Relaxed structures from a DFT study of W(OH)Cl4 adsorbed on Si-terminated tetragonal WSi2(112)

They can include metastable forms and reference structures, such as a clean host or a free molecule. Learned potentials proposed many of the starting structures, and made any amorphous part.

A slab (Cl4HOSi60W25), relaxed in rev-vdW-DF2 with the first 48 atoms held:
91
Lattice="12.8777 0 0 -3.2607 9.6582 0 0 0 25" pbc="T T F"
Si 3.079 3.092 6
Si 9.518 3.092 6
Si -0.154 6.311 6
Si 6.285 6.311 6
Si 3.051 9.531 6
Si 9.49 9.531 6
Si 5.51 2.3 6.67
Si 11.949 2.3 6.67
Si 2.276 5.519 6.67
Si 8.715 5.519 6.67
Si -0.957 8.739 6.67
Si 5.482 8.739 6.67
W 1.479 1.485 7.322
W 7.918 1.485 7.322
W 4.685 4.705 7.322
W 11.124 4.705 7.322
W 1.451 7.924 7.322
W 7.89 7.924 7.322
Si 3.887 0.671 7.973
Si 10.326 0.671 7.973
Si 0.654 3.89 7.973
Si 7.093 3.89 7.973
Si 3.86 7.109 7.973
Si 10.299 7.109 7.973
Si 3.085 3.098 8.643
Si 9.524 3.098 8.643
Si -0.148 6.317 8.643
Si 6.29 6.317 8.643
Si 3.057 9.537 8.643
Si 9.496 9.537 8.643
W 5.493 2.283 9.294
W 11.932 2.283 9.294
W 2.26 5.503 9.294
W 8.699 5.503 9.294
W -0.973 8.722 9.294
W 5.465 8.722 9.294
Si 1.462 1.468 9.946
Si 7.901 1.468 9.946
Si 4.668 4.688 9.946
Si 11.107 4.688 9.946
Si 1.435 7.907 9.946
Si 7.874 7.907 9.946
Si 3.893 0.676 10.616
Si 10.332 0.676 10.616
Si 0.66 3.896 10.616
Si 7.099 3.896 10.616
Si 3.866 7.115 10.616
Si 10.304 7.115 10.616
W 3.081 3.095 11.28
W 9.493 3.091 11.287
W -0.158 6.312 11.277
W 6.278 6.312 11.276
W 3.042 9.527 11.255
W 9.499 9.526 11.263
Si 5.508 2.296 11.858
Si 11.954 2.302 11.863
Si 2.281 5.52 11.877
Si 8.716 5.508 11.879
Si -0.958 8.736 11.872
Si 5.488 8.72 11.873
Si 1.437 1.467 12.745
Si 7.85 1.461 12.687
Si 4.658 4.704 12.742
Si 1.399 7.913 12.734
Si 7.863 7.933 12.712
Si 11.072 4.682 12.81
W 10.398 0.701 13.14
W 3.914 0.714 13.192
W 0.675 3.923 13.184
W 7.117 3.913 13.223
W 10.315 7.137 13.181
W 3.887 7.156 13.203
Si 9.461 2.99 13.898
Si 2.982 3.096 13.887
Si -0.235 6.32 13.9
Si 6.198 6.319 13.892
Si 2.943 9.53 13.854
Si 9.433 9.525 13.896
Si -1.073 8.966 14.348
Si 11.841 2.521 14.392
Si 5.298 2.686 14.412
Si 2.142 5.774 14.356
Si 8.504 5.88 14.429
Si 5.269 9.276 14.39
W 8.211 3.349 15.98
O 8.363 5.484 16.124
Cl 8.066 0.987 16.419
Cl 5.625 3.05 16.528
Cl 10.607 3.295 16.561
H 8.957 5.819 16.824
Cl 8.085 3.642 18.358

A slab (Cl4HOSi60W25, net moment 0.7 μB), relaxed in rev-vdW-DF2 with the first 48 atoms held:
91
Lattice="12.8777 0 0 -3.2607 9.6582 0 0 0 25" pbc="T T F"
Si 3.079 3.092 6
Si 9.518 3.092 6
Si -0.154 6.311 6
Si 6.285 6.311 6
Si 3.051 9.531 6
Si 9.49 9.531 6
Si 5.51 2.3 6.67
Si 11.949 2.3 6.67
Si 2.276 5.519 6.67
Si 8.715 5.519 6.67
Si -0.957 8.739 6.67
Si 5.482 8.739 6.67
W 1.479 1.485 7.322
W 7.918 1.485 7.322
W 4.685 4.705 7.322
W 11.124 4.705 7.322
W 1.451 7.924 7.322
W 7.89 7.924 7.322
Si 3.887 0.671 7.973
Si 10.326 0.671 7.973
Si 0.654 3.89 7.973
Si 7.093 3.89 7.973
Si 3.86 7.109 7.973
Si 10.299 7.109 7.973
Si 3.085 3.098 8.643
Si 9.524 3.098 8.643
Si -0.148 6.317 8.643
Si 6.29 6.317 8.643
Si 3.057 9.537 8.643
Si 9.496 9.537 8.643
W 5.493 2.283 9.294
W 11.932 2.283 9.294
W 2.26 5.503 9.294
W 8.699 5.503 9.294
W -0.973 8.722 9.294
W 5.465 8.722 9.294
Si 1.462 1.468 9.946
Si 7.901 1.468 9.946
Si 4.668 4.688 9.946
Si 11.107 4.688 9.946
Si 1.435 7.907 9.946
Si 7.874 7.907 9.946
Si 3.893 0.676 10.616
Si 10.332 0.676 10.616
Si 0.66 3.896 10.616
Si 7.099 3.896 10.616
Si 3.866 7.115 10.616
Si 10.304 7.115 10.616
W 3.083 3.091 11.284
W 9.521 3.086 11.254
W -0.157 6.31 11.266
W 6.293 6.304 11.295
W 3.042 9.546 11.283
W 9.485 9.52 11.272
Si 5.506 2.292 11.863
Si 11.953 2.307 11.873
Si 2.245 5.523 11.949
Si 8.737 5.497 11.895
Si -0.957 8.744 11.876
Si 5.48 8.748 11.862
Si 4.716 4.622 12.59
Si 7.915 1.476 12.726
Si 7.902 7.918 12.726
Si 1.442 1.425 12.764
Si 11.099 4.684 12.767
Si 1.435 7.877 12.776
W 3.909 0.728 13.211
W 10.348 0.693 13.183
W 0.648 3.876 13.169
W 7.142 3.901 13.172
W 10.328 7.127 13.184
W 3.911 7.183 13.156
Si 3.003 3.038 13.902
Si 9.524 3.065 13.861
Si -0.136 6.199 13.923
Si 6.212 6.25 13.853
Si 3.049 9.468 13.902
Si 9.495 9.47 13.896
Si -0.725 8.606 14.344
Si 5.877 2.128 14.407
Si 12.066 2.243 14.363
Si 5.655 8.685 14.402
Si 8.811 5.508 14.485
Si 3.512 5.265 14.643
O 4.555 5.139 16.05
W 6.715 5.208 16.02
Cl 6.254 2.614 16.513
Cl 6.519 7.625 16.504
Cl 9.059 4.986 16.722
H 4.275 4.854 16.949
Cl 6.235 5.085 18.376

A slab (Cl4HOSi60W25), relaxed in rev-vdW-DF2 with the first 48 atoms held:
91
Lattice="12.8777 0 0 -3.2607 9.6582 0 0 0 25" pbc="T T F"
Si 3.079 3.092 6
Si 9.518 3.092 6
Si -0.154 6.311 6
Si 6.285 6.311 6
Si 3.051 9.531 6
Si 9.49 9.531 6
Si 5.51 2.3 6.67
Si 11.949 2.3 6.67
Si 2.276 5.519 6.67
Si 8.715 5.519 6.67
Si -0.957 8.739 6.67
Si 5.482 8.739 6.67
W 1.479 1.485 7.322
W 7.918 1.485 7.322
W 4.685 4.705 7.322
W 11.124 4.705 7.322
W 1.451 7.924 7.322
W 7.89 7.924 7.322
Si 3.887 0.671 7.973
Si 10.326 0.671 7.973
Si 0.654 3.89 7.973
Si 7.093 3.89 7.973
Si 3.86 7.109 7.973
Si 10.299 7.109 7.973
Si 3.085 3.098 8.643
Si 9.524 3.098 8.643
Si -0.148 6.317 8.643
Si 6.29 6.317 8.643
Si 3.057 9.537 8.643
Si 9.496 9.537 8.643
W 5.493 2.283 9.294
W 11.932 2.283 9.294
W 2.26 5.503 9.294
W 8.699 5.503 9.294
W -0.973 8.722 9.294
W 5.465 8.722 9.294
Si 1.462 1.468 9.946
Si 7.901 1.468 9.946
Si 4.668 4.688 9.946
Si 11.107 4.688 9.946
Si 1.435 7.907 9.946
Si 7.874 7.907 9.946
Si 3.893 0.676 10.616
Si 10.332 0.676 10.616
Si 0.66 3.896 10.616
Si 7.099 3.896 10.616
Si 3.866 7.115 10.616
Si 10.304 7.115 10.616
W -0.147 6.306 11.245
W 3.074 3.087 11.275
W 9.511 3.109 11.28
W 6.28 6.305 11.256
W 3.049 9.525 11.273
W 9.498 9.521 11.305
Si 5.507 2.295 11.876
Si 11.955 2.309 11.869
Si 2.277 5.53 11.875
Si 8.708 5.521 11.858
Si -0.948 8.723 11.894
Si 5.455 8.753 11.874
Si 4.658 4.652 12.749
Si 11.115 4.7 12.728
Si 7.879 7.865 12.677
Si 7.899 1.435 12.787
Si 1.465 1.46 12.768
Si 1.439 7.9 12.769
W 10.354 0.74 13.136
W 3.906 0.685 13.191
W 0.68 3.92 13.181
W 7.125 3.92 13.201
W 3.904 7.134 13.206
W 10.328 7.123 13.169
Si 6.274 6.201 13.841
Si -0.146 6.289 13.843
Si 3.082 3.026 13.9
Si 9.519 3.047 13.893
Si 3.047 9.449 13.918
Si 9.383 9.485 13.936
Si 5.725 2.173 14.35
Si 12.048 2.287 14.368
Si 2.46 5.433 14.361
Si 9.038 5.402 14.43
Si 6.112 8.501 14.424
Si -0.873 8.684 14.48
O 9.315 5.984 16.022
W 9.89 8.177 15.999
Cl 7.3 8.266 16.373
Cl -0.646 7.92 16.656
Cl 0.308 0.769 16.772
H 8.957 5.726 16.903
Cl 9.584 7.575 18.321

A slab (Cl4HOSi60W25, net moment 1.2 μB), relaxed in rev-vdW-DF2 with the first 48 atoms held:
91
Lattice="12.8777 0 0 -3.2607 9.6582 0 0 0 25" pbc="T T F"
Si 3.079 3.092 6
Si 9.518 3.092 6
Si -0.154 6.311 6
Si 6.285 6.311 6
Si 3.051 9.531 6
Si 9.49 9.531 6
Si 5.51 2.3 6.67
Si 11.949 2.3 6.67
Si 2.276 5.519 6.67
Si 8.715 5.519 6.67
Si -0.957 8.739 6.67
Si 5.482 8.739 6.67
W 1.479 1.485 7.322
W 7.918 1.485 7.322
W 4.685 4.705 7.322
W 11.124 4.705 7.322
W 1.451 7.924 7.322
W 7.89 7.924 7.322
Si 3.887 0.671 7.973
Si 10.326 0.671 7.973
Si 0.654 3.89 7.973
Si 7.093 3.89 7.973
Si 3.86 7.109 7.973
Si 10.299 7.109 7.973
Si 3.085 3.098 8.643
Si 9.524 3.098 8.643
Si -0.148 6.317 8.643
Si 6.29 6.317 8.643
Si 3.057 9.537 8.643
Si 9.496 9.537 8.643
W 5.493 2.283 9.294
W 11.932 2.283 9.294
W 2.26 5.503 9.294
W 8.699 5.503 9.294
W -0.973 8.722 9.294
W 5.465 8.722 9.294
Si 1.462 1.468 9.946
Si 7.901 1.468 9.946
Si 4.668 4.688 9.946
Si 11.107 4.688 9.946
Si 1.435 7.907 9.946
Si 7.874 7.907 9.946
Si 3.893 0.676 10.616
Si 10.332 0.676 10.616
Si 0.66 3.896 10.616
Si 7.099 3.896 10.616
Si 3.866 7.115 10.616
Si 10.304 7.115 10.616
W 3.077 3.088 11.273
W 9.511 3.106 11.275
W -0.147 6.311 11.272
W 6.279 6.303 11.257
W 3.05 9.524 11.271
W 9.495 9.511 11.283
Si 5.51 2.297 11.874
Si 11.953 2.306 11.863
Si 2.28 5.522 11.877
Si 8.706 5.521 11.858
Si -0.963 8.739 11.875
Si 5.459 8.748 11.879
Si 4.67 4.652 12.74
Si 11.116 4.688 12.726
Si 1.459 7.896 12.729
Si 7.871 7.859 12.682
Si 1.461 1.439 12.796
Si 7.906 1.437 12.768
W 10.364 0.736 13.132
W 3.912 0.684 13.183
W 0.683 3.913 13.185
W 7.129 3.918 13.194
W 3.902 7.134 13.203
W 10.328 7.131 13.194
Si 3.09 3.016 13.897
Si 9.524 3.012 13.895
Si -0.156 6.232 13.881
Si 6.276 6.2 13.856
Si 3.058 9.45 13.912
Si 9.4 9.46 13.885
Si 5.751 2.161 14.345
Si -0.69 2.174 14.4
Si 9.096 5.327 14.407
Si 2.499 5.4 14.354
Si 6.074 8.513 14.416
Si -0.651 8.551 14.429
W 9.695 8.287 16.04
O -1.046 8.425 16.134
Cl 9.433 5.726 16.534
Cl 7.275 8.176 16.466
Cl -0.049 1.061 16.557
H -0.69 9.031 16.815
Cl 9.952 8.209 18.409

A slab (Cl4HOSi60W25), relaxed in rev-vdW-DF2 with the first 48 atoms held:
91
Lattice="12.8777 0 0 -3.2607 9.6582 0 0 0 25" pbc="T T F"
Si 3.079 3.092 6
Si 9.518 3.092 6
Si -0.154 6.311 6
Si 6.285 6.311 6
Si 3.051 9.531 6
Si 9.49 9.531 6
Si 5.51 2.3 6.67
Si 11.949 2.3 6.67
Si 2.276 5.519 6.67
Si 8.715 5.519 6.67
Si -0.957 8.739 6.67
Si 5.482 8.739 6.67
W 1.479 1.485 7.322
W 7.918 1.485 7.322
W 4.685 4.705 7.322
W 11.124 4.705 7.322
W 1.451 7.924 7.322
W 7.89 7.924 7.322
Si 3.887 0.671 7.973
Si 10.326 0.671 7.973
Si 0.654 3.89 7.973
Si 7.093 3.89 7.973
Si 3.86 7.109 7.973
Si 10.299 7.109 7.973
Si 3.085 3.098 8.643
Si 9.524 3.098 8.643
Si -0.148 6.317 8.643
Si 6.29 6.317 8.643
Si 3.057 9.537 8.643
Si 9.496 9.537 8.643
W 5.493 2.283 9.294
W 11.932 2.283 9.294
W 2.26 5.503 9.294
W 8.699 5.503 9.294
W -0.973 8.722 9.294
W 5.465 8.722 9.294
Si 1.462 1.468 9.946
Si 7.901 1.468 9.946
Si 4.668 4.688 9.946
Si 11.107 4.688 9.946
Si 1.435 7.907 9.946
Si 7.874 7.907 9.946
Si 3.893 0.676 10.616
Si 10.332 0.676 10.616
Si 0.66 3.896 10.616
Si 7.099 3.896 10.616
Si 3.866 7.115 10.616
Si 10.304 7.115 10.616
W 9.528 3.085 11.248
W 3.075 3.086 11.302
W -0.155 6.321 11.284
W 6.286 6.311 11.262
W 3.051 9.532 11.265
W 9.486 9.527 11.254
Si 5.516 2.289 11.874
Si 11.941 2.297 11.918
Si 2.268 5.512 11.881
Si 8.709 5.523 11.865
Si -0.973 8.732 11.855
Si 5.491 8.742 11.878
Si 1.459 1.465 12.565
Si 7.884 1.45 12.813
Si 11.112 4.647 12.78
Si 4.686 4.707 12.751
Si 1.44 7.894 12.781
Si 7.882 7.897 12.771
W 3.889 0.686 13.173
W 10.377 0.704 13.193
W 0.691 3.905 13.189
W 7.114 3.911 13.153
W 3.885 7.138 13.158
W 10.328 7.125 13.18
Si 9.496 3.018 13.859
Si -0.16 6.227 13.89
Si 6.281 6.276 13.881
Si 3.007 9.514 13.894
Si 9.553 9.518 13.912
Si 3.055 3.079 13.958
Si 8.897 5.413 14.336
Si -0.778 8.595 14.406
Si 5.563 8.758 14.358
Si 5.513 2.42 14.486
Si 2.405 5.548 14.489
Si -0.717 2.254 14.65
W 1.649 1.377 15.107
O -0.867 9.098 16.069
Cl 11.242 2.763 16.506
Cl 5.588 2.372 16.581
Cl 2.356 5.614 16.58
H -1.472 8.668 16.706
Cl 1.659 2.146 17.259
